Relaxed structures: amorphous Ta0.7Mg0.3O2.05 on 4H-SiC

The learned potential PET-MAD made the insulator by melting and quenching. DFT then relaxed each cell, the stacks only partly.

A periodic stack with two interfaces, and hydrogen caps where the channel is cut (C120H24Mg9O76Si120Ta22), relaxed in r2SCAN:
371
Lattice="9.2284 5.328 0 -9.2284 5.328 0 0 0 44.9012" pbc="T T T"
Si -1.532 2.696 0.032
Si -0.001 5.329 0.033
Si 1.559 7.953 0.002
Si 4.585 8.005 0.016
Si 1.536 2.658 0.054
Si -0.012 10.639 0.097
C -3.087 7.109 0.515
C 1.554 4.445 0.589
C 4.613 4.433 0.632
C -4.627 4.462 0.589
C -1.563 4.463 0.595
C 6.152 7.097 0.559
C -1.533 9.745 0.643
C 1.545 9.76 0.579
C -0.008 1.773 0.661
C 3.068 1.787 0.655
C 0.015 7.096 0.661
C 3.082 7.1 0.664
Si -0.001 1.775 2.538
Si 3.079 1.777 2.524
Si -4.614 4.448 2.486
Si -1.55 4.448 2.496
Si 1.546 4.442 2.504
Si 4.614 4.437 2.509
Si -3.08 7.101 2.466
Si 0.003 7.102 2.526
Si 3.076 7.101 2.525
Si 6.151 7.101 2.49
Si -1.54 9.76 2.524
Si 1.544 9.762 2.504
C -1.538 0.888 3.142
C 1.538 0.888 3.142
C -6.152 3.552 3.142
C -3.076 3.552 3.142
C 0 3.552 3.142
C 3.076 3.552 3.142
C 6.152 3.552 3.142
C -4.614 6.216 3.142
C -1.538 6.216 3.142
C 1.538 6.216 3.142
C 4.614 6.216 3.142
C 0 8.88 3.142
Si -1.538 0.888 5.036
Si 1.538 0.888 5.036
Si -6.152 3.552 5.036
Si -3.076 3.552 5.036
Si 0 3.552 5.036
Si 3.076 3.552 5.036
Si 6.152 3.552 5.036
Si -4.614 6.216 5.036
Si -1.538 6.216 5.036
Si 1.538 6.216 5.036
Si 4.614 6.216 5.036
Si 0 8.88 5.036
C -3.076 1.776 5.666
C 0 1.776 5.666
C 3.076 1.776 5.666
C -7.69 4.44 5.666
C -4.614 4.44 5.666
C -1.538 4.44 5.666
C 1.538 4.44 5.666
C 4.614 4.44 5.666
C 7.69 4.44 5.666
C -3.076 7.104 5.666
C 0 7.104 5.666
C 3.076 7.104 5.666
Si -3.076 1.776 7.554
Si 0 1.776 7.554
Si 3.076 1.776 7.554
Si -7.69 4.44 7.554
Si -4.614 4.44 7.554
Si -1.538 4.44 7.554
Si 1.538 4.44 7.554
Si 4.614 4.44 7.554
Si 7.69 4.44 7.554
Si -3.076 7.104 7.554
Si 0 7.104 7.554
Si 3.076 7.104 7.554
C 0 0 8.178
C -4.614 2.664 8.178
C -1.538 2.664 8.178
C 1.538 2.664 8.178
C 4.614 2.664 8.178
C -6.152 5.328 8.178
C -3.076 5.328 8.178
C 0 5.328 8.178
C 3.076 5.328 8.178
C 6.152 5.328 8.178
C -1.538 7.992 8.178
C 1.538 7.992 8.178
Si 0 0 10.071
Si -4.614 2.664 10.071
Si -1.538 2.664 10.071
Si 1.538 2.664 10.071
Si 4.614 2.664 10.071
Si -6.152 5.328 10.071
Si -3.076 5.328 10.071
Si 0 5.328 10.071
Si 3.076 5.328 10.071
Si 6.152 5.328 10.071
Si -1.538 7.992 10.071
Si 1.538 7.992 10.071
C -3.076 1.776 10.702
C 0 1.776 10.702
C 3.076 1.776 10.702
C -7.69 4.44 10.702
C -4.614 4.44 10.702
C -1.538 4.44 10.702
C 1.538 4.44 10.702
C 4.614 4.44 10.702
C 7.69 4.44 10.702
C -3.076 7.104 10.702
C 0 7.104 10.702
C 3.076 7.104 10.702
H -3.076 1.776 11.772
H 0 1.776 11.772
H 3.076 1.776 11.772
H -7.69 4.44 11.772
H -4.614 4.44 11.772
H -1.538 4.44 11.772
H 1.538 4.44 11.772
H 4.614 4.44 11.772
H 7.69 4.44 11.772
H -3.076 7.104 11.772
H 0 7.104 11.772
H 3.076 7.104 11.772
H -3.076 1.776 15.632
H 0 1.776 15.632
H 3.076 1.776 15.632
H -7.69 4.44 15.632
H -4.614 4.44 15.632
H -1.538 4.44 15.632
H 1.538 4.44 15.632
H 4.614 4.44 15.632
H 7.69 4.44 15.632
H -3.076 7.104 15.632
H 0 7.104 15.632
H 3.076 7.104 15.632
C -3.076 1.776 16.702
C 0 1.776 16.702
C 3.076 1.776 16.702
C -7.69 4.44 16.702
C -4.614 4.44 16.702
C -1.538 4.44 16.702
C 1.538 4.44 16.702
C 4.614 4.44 16.702
C 7.69 4.44 16.702
C -3.076 7.104 16.702
C 0 7.104 16.702
C 3.076 7.104 16.702
Si 0 0 17.333
Si -4.614 2.664 17.333
Si -1.538 2.664 17.333
Si 1.538 2.664 17.333
Si 4.614 2.664 17.333
Si -6.152 5.328 17.333
Si -3.076 5.328 17.333
Si 0 5.328 17.333
Si 3.076 5.328 17.333
Si 6.152 5.328 17.333
Si -1.538 7.992 17.333
Si 1.538 7.992 17.333
C 0 0 19.227
C -4.614 2.664 19.227
C -1.538 2.664 19.227
C 1.538 2.664 19.227
C 4.614 2.664 19.227
C -6.152 5.328 19.227
C -3.076 5.328 19.227
C 0 5.328 19.227
C 3.076 5.328 19.227
C 6.152 5.328 19.227
C -1.538 7.992 19.227
C 1.538 7.992 19.227
Si -3.076 1.776 19.85
Si 0 1.776 19.85
Si 3.076 1.776 19.85
Si -7.69 4.44 19.85
Si -4.614 4.44 19.85
Si -1.538 4.44 19.85
Si 1.538 4.44 19.85
Si 4.614 4.44 19.85
Si 7.69 4.44 19.85
Si -3.076 7.104 19.85
Si 0 7.104 19.85
Si 3.076 7.104 19.85
C -3.076 1.776 21.738
C 0 1.776 21.738
C 3.076 1.776 21.738
C -7.69 4.44 21.738
C -4.614 4.44 21.738
C -1.538 4.44 21.738
C 1.538 4.44 21.738
C 4.614 4.44 21.738
C 7.69 4.44 21.738
C -3.076 7.104 21.738
C 0 7.104 21.738
C 3.076 7.104 21.738
Si -1.538 0.888 22.369
Si 1.538 0.888 22.369
Si -6.152 3.552 22.369
Si -3.076 3.552 22.369
Si 0 3.552 22.369
Si 3.076 3.552 22.369
Si 6.152 3.552 22.369
Si -4.614 6.216 22.369
Si -1.538 6.216 22.369
Si 1.538 6.216 22.369
Si 4.614 6.216 22.369
Si 0 8.88 22.369
C -1.538 0.888 24.262
C 1.538 0.888 24.262
C -6.152 3.552 24.262
C -3.076 3.552 24.262
C 0 3.552 24.262
C 3.076 3.552 24.262
C 6.152 3.552 24.262
C -4.614 6.216 24.262
C -1.538 6.216 24.262
C 1.538 6.216 24.262
C 4.614 6.216 24.262
C 0 8.88 24.262
Si 0.005 1.781 24.89
Si -4.613 4.444 24.89
Si -1.532 4.44 24.906
Si 1.538 4.436 24.902
Si 4.612 4.441 24.91
Si -6.143 7.101 24.909
Si -3.08 7.099 24.903
Si -0.001 7.107 24.889
Si 3.075 7.097 24.895
Si 6.15 7.102 24.894
Si -1.537 9.765 24.876
Si 1.533 9.764 24.883
C -1.536 9.761 26.748
C 0.011 1.783 26.773
C -4.614 4.441 26.766
C -1.521 4.442 26.813
C 1.54 4.431 26.79
C 4.611 4.443 26.834
C -6.13 7.095 26.82
C -3.078 7.093 26.79
C -0.003 7.116 26.786
C 3.074 7.088 26.794
C 6.149 7.102 26.806
C 1.521 9.76 26.773
Si -4.623 2.679 27.375
Si -1.524 2.667 27.378
Si -6.158 5.301 27.379
Si 0.016 5.343 27.407
Si 6.175 5.31 27.392
Si 9.213 5.331 27.369
Si -4.588 7.986 27.448
Si -1.551 7.99 27.38
Si 1.537 7.989 27.387
Si 1.555 2.66 27.451
Si -3.073 5.312 27.474
Si 3.055 5.312 27.459
O -0.086 0.108 29.015
O -1.557 2.509 29.044
O -4.761 2.785 29.024
O -6.327 5.131 29.021
O -3.073 5.248 29.048
O 0.172 5.529 29.036
O -1.667 8.036 29.02
O 1.652 2.6 29.066
O 4.725 2.792 29.118
O 6.366 5.246 29.054
O 2.915 5.269 29.122
O 1.642 7.927 29.069
Mg 1.485 0.903 30.073
Ta -1.604 0.999 30.146
Ta -5.996 3.541 30.248
Mg 3.043 3.477 30.324
Ta 1.466 6.188 30.299
Ta -2.952 8.444 30.373
Mg -2.844 5.059 30.898
O 2.86 7.283 31.181
O -0.132 1.072 31.417
O 2.855 1.728 31.367
O 4.899 4.269 31.36
O -7.424 4.541 31.403
O -4.83 4.593 31.393
O 1.605 4.586 31.44
O 6.31 6.734 31.389
O -2.967 6.982 31.378
O -1.689 9.66 31.43
O 0.203 6.638 31.653
O -1.327 4.152 31.879
Ta -6.13 5.645 32.528
Ta 0.041 4.98 32.678
Ta 5.745 5.364 32.717
Ta -0.22 10.324 32.841
O 4.611 6.637 33.425
O 7.536 5.74 33.623
O -7.851 5.696 33.663
O -5.719 4.148 33.839
O -1.266 6.095 33.786
O -5.271 6.865 33.841
O 5.398 3.982 34.03
O -0.292 8.739 34.03
O 0.653 4.313 34.39
O 2.148 6.448 34.638
Ta 3.496 7.739 34.59
Ta -1.067 7.328 35.075
Ta 4.54 2.686 35.172
O 3.123 3.83 35.582
Mg -6.97 5.386 35.572
O -2.803 7.622 35.758
Ta 1.572 5.035 36.001
O 4.592 7.54 36.047
O 2.423 8.784 36.093
O 0.02 6.346 36.213
O 0.735 1.105 36.393
O -5.337 6.532 36.451
O 2.677 5.998 37.32
O 1.065 3.796 37.481
Ta 3.366 7.913 37.61
Ta 0.529 1.874 37.992
O 4.517 3.251 38.18
O -5.515 4.538 38.224
Ta -5.163 6.347 38.383
O -1.208 8.39 38.391
O 4.889 7.48 38.611
O 2.368 1.933 38.717
O -1.244 2.182 38.675
O 1.754 7.968 38.706
Mg 2.794 3.992 38.836
O 6.369 5.258 38.883
O -8.704 5.392 38.867
O -3.359 6.561 38.906
Ta -3.02 8.777 39.054
Ta 0.331 8.963 39.286
Ta -2.885 1.848 39.805
O -2.981 3.534 40.537
Mg -2.893 5.549 40.633
O -5.093 6.148 40.807
O -1.132 6.223 40.823
O 3.25 3.549 40.867
O -3.081 8.8 40.892
O 1.247 1.651 41.049
O 4.786 6.322 41.021
O -1.537 0.942 41.134
O 1.646 6.381 41.103
O 3.215 8.722 41.059
O -0.051 8.775 41.094
Ta 3.024 1.973 41.848
Ta 3.256 7.133 41.897
Ta 0.034 6.834 42.041
Mg 4.703 4.493 42.068
Mg -1.648 9.566 42.129
Mg -4.854 4.481 42.227
Ta -0.201 1.602 42.269
O -3.244 5.274 43.101
O 4.287 2.752 43.215
O -6.173 5.587 43.225
O 1.464 2.498 43.3
O -1.314 2.732 43.286
O 6.202 5.034 43.274
O -0.006 5.418 43.3
O 9.12 5.364 43.295
O 3.304 5.479 43.253
O 1.61 7.772 43.267
O -1.25 7.953 43.258
O 4.412 8.067 43.288
Si -3.108 5.327 44.716
Si 4.569 2.679 44.867
Si 6.155 5.277 44.871
Si -6.164 5.376 44.864
Si 3.116 5.353 44.877
Si -1.498 7.968 44.894

A periodic stack with two interfaces, and hydrogen caps where the channel is cut (C120H24Mg9O76Si120Ta22), relaxed in r2SCAN:
371
Lattice="9.2284 5.328 0 -9.2284 5.328 0 0 0 45.2723" pbc="T T T"
Si 0.002 0.012 0.033
Si 1.552 2.631 0.029
Si -1.499 2.666 0.021
Si 4.598 2.674 0.021
Si -0.004 5.322 0.008
Si 3.057 5.329 0.036
Si -1.511 7.986 0.008
Si 1.544 7.955 0.023
Si 4.596 7.979 0.045
C -3.06 1.768 0.56
C -7.673 4.43 0.568
C -4.606 4.436 0.612
C 1.528 4.414 0.618
C 4.63 4.45 0.595
C -3.071 7.094 0.563
C -1.536 9.762 0.603
C 0.01 1.773 0.668
C -1.524 4.426 0.657
C -6.142 7.098 0.663
C 0.009 7.095 0.652
C 3.072 7.102 0.687
Si 0.001 1.779 2.533
Si -7.685 4.436 2.498
Si -4.614 4.44 2.51
Si -1.534 4.435 2.526
Si 1.533 4.432 2.512
Si 4.621 4.444 2.498
Si 7.687 4.439 2.503
Si -6.151 7.103 2.529
Si -3.075 7.101 2.495
Si 0.004 7.101 2.526
Si 3.073 7.104 2.539
Si 6.157 7.098 2.492
C -1.538 0.888 3.142
C 1.538 0.888 3.142
C -6.152 3.552 3.142
C -3.076 3.552 3.142
C 0 3.552 3.142
C 3.076 3.552 3.142
C 6.152 3.552 3.142
C -4.614 6.216 3.142
C -1.538 6.216 3.142
C 1.538 6.216 3.142
C 4.614 6.216 3.142
C 0 8.88 3.142
Si -1.538 0.888 5.036
Si 1.538 0.888 5.036
Si -6.152 3.552 5.036
Si -3.076 3.552 5.036
Si 0 3.552 5.036
Si 3.076 3.552 5.036
Si 6.152 3.552 5.036
Si -4.614 6.216 5.036
Si -1.538 6.216 5.036
Si 1.538 6.216 5.036
Si 4.614 6.216 5.036
Si 0 8.88 5.036
C -3.076 1.776 5.666
C 0 1.776 5.666
C 3.076 1.776 5.666
C -7.69 4.44 5.666
C -4.614 4.44 5.666
C -1.538 4.44 5.666
C 1.538 4.44 5.666
C 4.614 4.44 5.666
C 7.69 4.44 5.666
C -3.076 7.104 5.666
C 0 7.104 5.666
C 3.076 7.104 5.666
Si -3.076 1.776 7.554
Si 0 1.776 7.554
Si 3.076 1.776 7.554
Si -7.69 4.44 7.554
Si -4.614 4.44 7.554
Si -1.538 4.44 7.554
Si 1.538 4.44 7.554
Si 4.614 4.44 7.554
Si 7.69 4.44 7.554
Si -3.076 7.104 7.554
Si 0 7.104 7.554
Si 3.076 7.104 7.554
C 0 0 8.178
C -4.614 2.664 8.178
C -1.538 2.664 8.178
C 1.538 2.664 8.178
C 4.614 2.664 8.178
C -6.152 5.328 8.178
C -3.076 5.328 8.178
C 0 5.328 8.178
C 3.076 5.328 8.178
C 6.152 5.328 8.178
C -1.538 7.992 8.178
C 1.538 7.992 8.178
Si 0 0 10.071
Si -4.614 2.664 10.071
Si -1.538 2.664 10.071
Si 1.538 2.664 10.071
Si 4.614 2.664 10.071
Si -6.152 5.328 10.071
Si -3.076 5.328 10.071
Si 0 5.328 10.071
Si 3.076 5.328 10.071
Si 6.152 5.328 10.071
Si -1.538 7.992 10.071
Si 1.538 7.992 10.071
C -3.076 1.776 10.702
C 0 1.776 10.702
C 3.076 1.776 10.702
C -7.69 4.44 10.702
C -4.614 4.44 10.702
C -1.538 4.44 10.702
C 1.538 4.44 10.702
C 4.614 4.44 10.702
C 7.69 4.44 10.702
C -3.076 7.104 10.702
C 0 7.104 10.702
C 3.076 7.104 10.702
H -3.076 1.776 11.772
H 0 1.776 11.772
H 3.076 1.776 11.772
H -7.69 4.44 11.772
H -4.614 4.44 11.772
H -1.538 4.44 11.772
H 1.538 4.44 11.772
H 4.614 4.44 11.772
H 7.69 4.44 11.772
H -3.076 7.104 11.772
H 0 7.104 11.772
H 3.076 7.104 11.772
H -3.076 1.776 15.632
H 0 1.776 15.632
H 3.076 1.776 15.632
H -7.69 4.44 15.632
H -4.614 4.44 15.632
H -1.538 4.44 15.632
H 1.538 4.44 15.632
H 4.614 4.44 15.632
H 7.69 4.44 15.632
H -3.076 7.104 15.632
H 0 7.104 15.632
H 3.076 7.104 15.632
C -3.076 1.776 16.702
C 0 1.776 16.702
C 3.076 1.776 16.702
C -7.69 4.44 16.702
C -4.614 4.44 16.702
C -1.538 4.44 16.702
C 1.538 4.44 16.702
C 4.614 4.44 16.702
C 7.69 4.44 16.702
C -3.076 7.104 16.702
C 0 7.104 16.702
C 3.076 7.104 16.702
Si 0 0 17.333
Si -4.614 2.664 17.333
Si -1.538 2.664 17.333
Si 1.538 2.664 17.333
Si 4.614 2.664 17.333
Si -6.152 5.328 17.333
Si -3.076 5.328 17.333
Si 0 5.328 17.333
Si 3.076 5.328 17.333
Si 6.152 5.328 17.333
Si -1.538 7.992 17.333
Si 1.538 7.992 17.333
C 0 0 19.227
C -4.614 2.664 19.227
C -1.538 2.664 19.227
C 1.538 2.664 19.227
C 4.614 2.664 19.227
C -6.152 5.328 19.227
C -3.076 5.328 19.227
C 0 5.328 19.227
C 3.076 5.328 19.227
C 6.152 5.328 19.227
C -1.538 7.992 19.227
C 1.538 7.992 19.227
Si -3.076 1.776 19.85
Si 0 1.776 19.85
Si 3.076 1.776 19.85
Si -7.69 4.44 19.85
Si -4.614 4.44 19.85
Si -1.538 4.44 19.85
Si 1.538 4.44 19.85
Si 4.614 4.44 19.85
Si 7.69 4.44 19.85
Si -3.076 7.104 19.85
Si 0 7.104 19.85
Si 3.076 7.104 19.85
C -3.076 1.776 21.738
C 0 1.776 21.738
C 3.076 1.776 21.738
C -7.69 4.44 21.738
C -4.614 4.44 21.738
C -1.538 4.44 21.738
C 1.538 4.44 21.738
C 4.614 4.44 21.738
C 7.69 4.44 21.738
C -3.076 7.104 21.738
C 0 7.104 21.738
C 3.076 7.104 21.738
Si -1.538 0.888 22.369
Si 1.538 0.888 22.369
Si -6.152 3.552 22.369
Si -3.076 3.552 22.369
Si 0 3.552 22.369
Si 3.076 3.552 22.369
Si 6.152 3.552 22.369
Si -4.614 6.216 22.369
Si -1.538 6.216 22.369
Si 1.538 6.216 22.369
Si 4.614 6.216 22.369
Si 0 8.88 22.369
C -1.538 0.888 24.262
C 1.538 0.888 24.262
C -6.152 3.552 24.262
C -3.076 3.552 24.262
C 0 3.552 24.262
C 3.076 3.552 24.262
C 6.152 3.552 24.262
C -4.614 6.216 24.262
C -1.538 6.216 24.262
C 1.538 6.216 24.262
C 4.614 6.216 24.262
C 0 8.88 24.262
Si -3.081 1.778 24.895
Si 0 1.775 24.898
Si 3.073 1.776 24.903
Si -7.688 4.443 24.88
Si -4.614 4.442 24.894
Si -1.542 4.434 24.892
Si 1.536 4.441 24.898
Si 4.62 4.442 24.903
Si 7.687 4.438 24.884
Si -3.078 7.112 24.892
Si 0.004 7.101 24.882
Si 3.071 7.096 24.893
C -3.099 1.789 26.781
C -0.009 1.772 26.796
C 3.065 1.781 26.797
C -7.688 4.447 26.757
C -1.556 4.43 26.779
C 1.524 4.446 26.784
C 7.685 4.439 26.767
C -4.619 4.451 26.793
C 4.632 4.452 26.789
C -3.082 7.127 26.788
C 0.003 7.102 26.767
C 3.055 7.088 26.784
Si -1.562 2.65 27.418
Si 1.526 2.68 27.426
Si 4.596 2.69 27.426
Si -6.161 5.332 27.414
Si -3.078 5.348 27.375
Si -0.02 5.323 27.392
Si 3.08 5.303 27.423
Si 6.166 5.352 27.433
Si -1.525 7.998 27.361
Si 1.533 8.001 27.372
Si 4.582 7.988 27.38
Si -0.005 10.641 27.357
O 3.144 5.143 29.032
O -0.196 5.303 29.021
O -3.05 5.532 29.023
O 6.349 5.498 29.041
O -1.351 7.953 29.029
O 4.378 8.027 29.008
O 1.517 8.165 29.026
O -0.016 10.526 29.023
O -1.538 2.577 29.058
O 1.506 2.723 29.064
O 4.501 2.688 29.059
O -6.172 5.28 29.079
Mg 0.054 3.586 30.237
Mg 1.556 1.024 30.286
Ta -1.634 6.142 30.296
Mg -4.672 6.282 30.262
Ta 3.191 8.717 30.328
Ta -0.046 8.936 30.324
Ta -1.8 1.071 30.443
Ta 3.324 3.763 30.442
O -0.14 1.725 31.049
O 3.063 2.003 31.111
O -0.094 7.155 31.141
O 1.525 9.707 31.073
O -4.752 4.402 31.194
O 7.831 4.535 31.227
O -1.455 4.556 31.202
O 1.67 4.626 31.318
O -2.999 6.941 31.282
O 2.772 7.261 31.41
O 4.696 4.248 31.478
O -2.924 1.896 31.576
Mg -3.067 3.774 31.999
Ta 1.465 6.188 32.499
Mg -3.277 8.479 32.596
O 1.115 7.937 33.388
O -0.068 5.508 33.489
O -2.941 4.837 33.681
O -5.857 4.651 33.822
O 2.741 5.61 33.756
O -1.873 7.652 33.862
O 4.706 3.306 34.144
Ta -1.586 6.047 34.542
Ta 1.661 9.365 34.465
O -8.677 5.456 34.675
Ta 3.306 4.164 34.876
O 1.946 3.009 35.03
Ta -4.401 4.891 35.05
Mg 0.497 1.859 35.6
O -4.121 3.192 35.72
O -3.156 6.049 35.834
O -1.202 2.748 35.962
O 1.921 8.613 36.093
O -5.731 5.605 36.299
O -0.611 5.882 36.305
O 3.71 4.873 36.606
Ta -2.741 2.498 36.871
O 6.163 5.999 37.114
O 1.118 1.547 37.476
Ta -6.618 5.983 37.876
Mg 2.218 8.027 37.888
Ta 4.604 5.487 38.194
Ta -0.651 5.935 38.163
O 4.013 7.306 38.297
O -2.763 3.471 38.407
O 0.538 7.208 38.489
O 5.352 3.697 38.609
O -7.022 4.443 38.855
O -2.327 6.595 38.871
O -5.383 6.963 38.874
O 0.226 4.532 39.094
O 2.946 4.998 39.312
Ta -3.721 7.543 39.68
O 5.802 6.026 39.807
Mg -4.053 2.759 39.856
Ta 1.604 4.526 40.479
Mg 1.816 9.56 40.765
O -2.998 8.786 41.05
O 3.315 8.301 41.106
O -4.541 6.582 41.24
O 2.707 3.228 41.309
O -2.898 3.535 41.275
O 0.224 8.571 41.285
O -1.299 0.814 41.427
O -1.272 6.003 41.407
Ta 6.225 5.252 41.538
O -7.593 6.143 41.496
O 1.524 6.099 41.53
O 0.017 3.423 41.551
O 4.428 5.84 41.763
Ta -1.714 4.345 42.331
Ta 0.124 1.591 42.372
Ta -5.892 7.063 42.421
Ta -0.131 7.199 42.393
Ta 3.233 7.031 42.507
O 6.268 5.264 43.523
O 1.571 2.429 43.648
O -1.296 2.734 43.624
O -2.913 5.086 43.642
O -6.029 5.521 43.613
O 1.53 7.787 43.611
O -1.337 7.966 43.64
O -0.015 0.209 43.688
O 4.423 2.669 43.652
O -0.147 5.414 43.65
O 2.936 5.472 43.725
O 4.408 7.927 43.688
Si -6.123 5.344 45.249
Si 6.171 5.313 45.164
Si -3.048 5.285 45.265
